Relaxed structures from a DFT study of interstitial Cl in amorphous In-Ga oxide (In:Ga = 1:5)

They can include metastable forms and reference structures, such as a clean host or a free molecule. Learned potentials proposed many of the starting structures, and made any amorphous part.

A periodic cell (ClGa60In12O108, charge -1), relaxed in r2SCAN:
181
Lattice="12.9808 0 0 0 12.9808 0 0 0 12.9808" pbc="T T T"
O 6.339 9.854 0.084
Ga 1.063 10.437 0.071
O 12.624 11.659 0.128
Cl 2.625 12.165 0.219
O 10.533 8.331 0.512
Ga 0.693 7.397 0.637
O 8.467 0.717 0.665
O 4.473 2.08 0.788
O 2.518 7.356 0.79
O 0.293 1.687 0.878
O 2.062 3.616 0.881
O 12.282 4.275 0.923
Ga 5.903 6.257 1.041
O 9.13 10.849 1.036
O 7.719 3.799 1.107
Ga 12.688 0.022 1.376
Ga 3.873 3.716 1.447
O 5.162 7.899 1.525
In 10.823 2.759 1.642
In 10.723 6.514 1.64
Ga 5.112 0.367 1.741
Ga 7.705 2.031 1.7
O 10.955 0.576 1.798
Ga 10.132 9.519 1.85
O 1.381 10.049 1.85
Ga 9.433 12.521 1.804
Ga 5.787 9.776 1.864
O 7.519 6.278 1.976
O 4.799 5.221 2.148
O 12.757 6.895 2.119
Ga 0.671 3.39 2.22
Ga 3.422 8.115 2.231
O 6.014 11.699 2.207
O 3.987 9.893 2.409
O 10.102 4.766 2.517
O 6.361 1.385 2.742
Ga 2.705 11.208 2.715
O 3.619 12.899 2.804
Ga 8.129 4.667 2.876
O 11.036 10.664 2.931
O 0.458 12.467 2.938
O 9.005 2.494 2.992
O 9.848 8.012 3.036
O 12.015 2.878 3.328
O 3.626 3.209 3.306
O 7.065 9.582 3.287
O 1.365 2.109 3.549
O 1.054 4.845 3.473
O 8.673 12.222 3.492
In 7.727 7.593 3.643
In 0.036 10.382 3.568
O 2.562 7.5 3.738
Ga 7.003 11.471 3.715
Ga 3.036 1.39 3.823
O 6.562 3.958 3.838
Ga 0.807 6.835 3.793
Ga 5.193 5.227 3.966
In 12.727 0.925 4.349
O 8.491 5.733 4.349
O 12.696 8.381 4.28
O 1.981 10.541 4.317
In 11.26 4.519 4.368
Ga 6.267 2.264 4.484
Ga 2.414 4.073 4.522
O 5.849 6.896 4.462
Ga 10.936 8.059 4.644
Ga 9.369 1.921 4.726
O 10.679 0.707 4.88
In 10.187 11.575 4.866
O 4.669 1.471 4.959
O 2.638 0.073 5.212
O 3.771 5.246 5.163
O 12.265 11.579 5.274
O 6.21 12.083 5.304
O 7.726 1.564 5.432
O 10.985 6.35 5.355
O 10.091 9.451 5.44
O 9.768 3.58 5.598
O 1.077 6.257 5.63
Ga 4.431 12.609 5.646
In 2.99 7.139 5.951
O 8.056 7.745 5.956
O 2.415 2.954 6.052
Ga 2.231 10.448 6.099
O 12.281 3.971 6.229
Ga 6.253 7.238 6.25
O 0.298 1.162 6.342
In 8.95 5.753 6.324
O 3.997 10.856 6.302
O 5.947 3.049 6.524
O 8.816 11.375 6.533
Ga 8.599 9.437 6.578
Ga 4.139 2.552 6.694
O 1.686 8.78 6.686
O 4.724 8.07 6.773
Ga 1.965 0.463 6.906
Ga 0.004 5.561 6.915
O 6.776 9.805 6.959
Ga 7.022 11.722 7.016
Ga 12.598 11.637 7.053
O 6.875 5.745 7.166
O 4.048 0.689 7.325
Ga 7.538 2.001 7.272
Ga 0.606 2.75 7.322
Ga 10.643 3.397 7.309
O 1.435 11.677 7.288
Ga 4.938 9.794 7.564
O 9.448 1.946 7.652
O 12.128 9.926 7.734
Ga 0.226 8.456 7.802
O 7.059 0.375 8.017
Ga 5.927 4.413 8.025
O 10.095 5.086 8
O 12.202 6.849 7.97
O 1.026 4.438 8.074
O 2.864 6.549 8.103
O 4.126 3.806 8.154
O 11.447 12.485 8.183
O 9.237 9.138 8.333
O 1.755 1.592 8.44
O 11.978 2.615 8.399
O 5.588 11.378 8.407
O 7.202 3.201 8.697
Ga 2.683 4.824 8.715
Ga 10.239 0.754 8.815
O 3.555 9.48 8.918
In 10.475 10.714 8.853
Ga 4.578 12.816 8.885
Ga 10.952 6.157 9.401
Ga 2.825 7.848 9.372
O 9.147 12.31 9.445
O 0.996 8.301 9.498
Ga 8.278 8.465 9.696
O 2.953 12.324 9.656
O 5.753 5.274 9.783
Ga 7.326 12.932 9.88
O 6.571 7.961 9.956
Ga 1.789 0.73 10.075
O 8.997 6.743 10.134
Ga 11.938 2.9 10.209
O 5.454 0.528 10.301
Ga 2.973 10.605 10.318
O 10.565 1.714 10.386
Ga 7.126 2.965 10.492
O 2.849 4.864 10.545
O 11.539 4.753 10.56
Ga 7.181 6.137 10.63
O 11.451 7.595 10.606
O 11.63 10.48 10.622
O 0.141 0.45 10.733
Ga 12.846 8.984 10.828
O 7.944 1.401 10.934
Ga 4.591 4.531 11.034
O 3.509 7.531 11.078
O 7.234 11.502 11.062
O 7.923 4.454 11.205
O 1.382 10.353 11.167
O 5.455 2.95 11.271
O 9.019 9.108 11.26
O 2.771 1.627 11.443
O 0.372 3.165 11.38
O 4.46 10.345 11.354
Ga 12.081 12.126 11.397
In 5.381 8.447 11.693
Ga 10.03 7.61 11.819
Ga 9.508 1.269 11.942
Ga 4.633 1.406 11.934
In 9.007 11.005 11.968
O 10.346 12.587 11.997
Ga 12.641 4.723 12.145
O 0.853 6.12 12.23
Ga 2.749 6.178 12.162
Ga 5.756 11.372 12.152
O 6.434 6.689 12.282
Ga 1.499 2.315 12.616
O 9.992 2.898 12.725
Ga 8.889 4.401 12.734
O 4.19 5.119 12.748
O 0.106 8.826 12.675
O 9.89 5.937 12.757
O 5.423 12.974 12.903

A periodic cell (ClGa60In12O108, charge -1), relaxed in HSE06:
181
Lattice="12.9808 0 0 0 12.9808 0 0 0 12.9808" pbc="T T T"
O 6.297 9.841 0.093
Ga 1.058 10.44 0.072
O 12.628 11.668 0.124
Cl 2.631 12.146 0.212
O 10.527 8.332 0.52
Ga 0.697 7.391 0.635
O 8.46 0.726 0.67
O 4.488 2.079 0.775
O 2.521 7.367 0.784
O 0.298 1.665 0.879
O 2.06 3.588 0.883
O 12.295 4.24 0.922
O 9.134 10.855 1.036
O 7.748 3.809 1.127
Ga 5.939 6.289 1.078
Ga 12.672 0.018 1.383
Ga 3.879 3.716 1.416
In 10.831 2.76 1.649
O 5.172 7.897 1.593
Ga 5.112 0.369 1.741
Ga 7.718 2.044 1.71
In 10.708 6.532 1.653
O 10.939 0.584 1.776
Ga 9.421 12.528 1.807
Ga 10.132 9.525 1.851
Ga 5.776 9.776 1.881
O 1.361 10.086 1.857
O 7.552 6.295 1.992
O 4.837 5.205 2.121
O 12.751 6.874 2.102
Ga 0.679 3.399 2.223
Ga 3.419 8.115 2.234
O 6 11.697 2.227
O 3.97 9.893 2.397
O 10.116 4.779 2.526
O 6.368 1.391 2.734
Ga 2.704 11.211 2.711
O 3.602 12.912 2.785
Ga 8.143 4.675 2.889
O 11.033 10.658 2.936
O 9.019 2.497 3
O 9.841 8.021 3.039
O 0.407 12.49 2.964
O 12.014 2.895 3.336
O 3.635 3.212 3.284
O 7.059 9.581 3.297
O 1.371 2.123 3.549
O 1.074 4.852 3.467
O 8.67 12.207 3.489
In 0.028 10.399 3.576
O 2.55 7.513 3.733
In 7.734 7.598 3.661
Ga 7 11.466 3.724
Ga 3.041 1.399 3.82
O 6.573 3.958 3.843
Ga 0.802 6.837 3.781
Ga 5.197 5.221 3.947
O 12.684 8.385 4.243
In 12.717 0.965 4.342
O 1.969 10.568 4.314
In 11.234 4.52 4.379
O 8.501 5.736 4.363
Ga 6.278 2.26 4.479
Ga 2.431 4.07 4.501
O 5.872 6.876 4.459
Ga 10.936 8.066 4.643
Ga 9.375 1.918 4.732
O 10.68 0.7 4.862
In 10.181 11.569 4.864
O 4.68 1.475 4.952
O 3.767 5.266 5.128
O 2.652 0.088 5.213
O 10.981 6.356 5.347
O 12.238 11.545 5.292
O 6.2 12.078 5.308
O 7.733 1.568 5.435
O 10.081 9.442 5.446
O 9.768 3.574 5.607
O 1.066 6.282 5.62
Ga 4.432 12.62 5.658
In 2.979 7.146 5.936
O 2.443 2.957 6.031
O 8.048 7.745 5.968
Ga 2.223 10.458 6.091
O 12.266 3.984 6.23
Ga 6.246 7.227 6.244
O 0.3 1.193 6.321
In 8.948 5.769 6.331
O 3.986 10.863 6.298
O 5.961 3.037 6.535
O 8.796 11.367 6.505
Ga 8.593 9.439 6.587
Ga 4.152 2.551 6.687
O 4.718 8.072 6.742
O 1.678 8.792 6.679
Ga 1.95 0.473 6.887
Ga 0.009 5.563 6.899
O 6.77 9.801 6.966
Ga 7.016 11.717 7.015
Ga 12.581 11.607 7.06
O 6.876 5.744 7.166
O 4.056 0.697 7.326
Ga 7.54 1.992 7.279
Ga 0.599 2.756 7.324
Ga 10.638 3.409 7.319
O 1.416 11.69 7.264
Ga 4.93 9.795 7.545
O 9.454 1.949 7.662
Ga 0.234 8.451 7.808
O 12.125 9.91 7.759
O 7.072 0.365 8.025
O 1.049 4.441 8.036
Ga 5.944 4.408 8.029
O 10.095 5.105 8
O 12.223 6.839 7.976
O 4.139 3.825 8.13
O 2.865 6.564 8.086
O 11.426 12.469 8.175
O 1.747 1.584 8.428
O 11.981 2.645 8.404
O 9.218 9.16 8.35
O 5.579 11.381 8.386
O 7.21 3.197 8.704
Ga 2.697 4.837 8.683
Ga 10.227 0.741 8.818
O 3.56 9.474 8.915
In 10.48 10.705 8.878
Ga 4.579 12.814 8.881
Ga 10.983 6.152 9.406
Ga 2.828 7.847 9.368
O 9.144 12.299 9.446
O 1.001 8.299 9.5
O 2.952 12.319 9.644
Ga 8.289 8.458 9.717
O 5.766 5.261 9.797
Ga 7.327 12.93 9.89
O 6.585 7.957 9.988
Ga 1.788 0.724 10.065
Ga 11.935 2.895 10.214
O 8.991 6.744 10.171
O 5.455 0.506 10.304
Ga 2.978 10.605 10.312
O 10.571 1.703 10.385
Ga 7.123 2.971 10.497
O 2.852 4.88 10.506
O 11.554 4.749 10.57
O 11.455 7.593 10.605
O 11.651 10.482 10.619
O 0.143 0.428 10.711
Ga 7.172 6.137 10.661
Ga 12.859 8.987 10.83
O 7.949 1.408 10.93
Ga 4.575 4.514 11.021
O 3.511 7.527 11.072
O 7.239 11.511 11.088
O 5.439 2.933 11.242
O 7.907 4.453 11.238
O 1.4 10.336 11.174
O 9.046 9.121 11.262
O 4.472 10.343 11.328
O 2.764 1.607 11.444
O 0.37 3.146 11.384
Ga 12.078 12.128 11.4
In 5.37 8.45 11.679
Ga 10.04 7.607 11.822
Ga 9.508 1.267 11.944
Ga 4.63 1.396 11.933
In 9.001 11.005 11.981
O 10.336 12.58 11.984
Ga 12.66 4.703 12.155
O 0.86 6.105 12.241
Ga 2.748 6.174 12.152
Ga 5.749 11.365 12.155
O 6.387 6.688 12.3
Ga 1.495 2.293 12.623
O 9.992 2.889 12.737
Ga 8.905 4.399 12.744
O 4.136 5.07 12.731
O 0.114 8.821 12.675
O 9.898 5.939 12.774
O 5.406 12.96 12.906
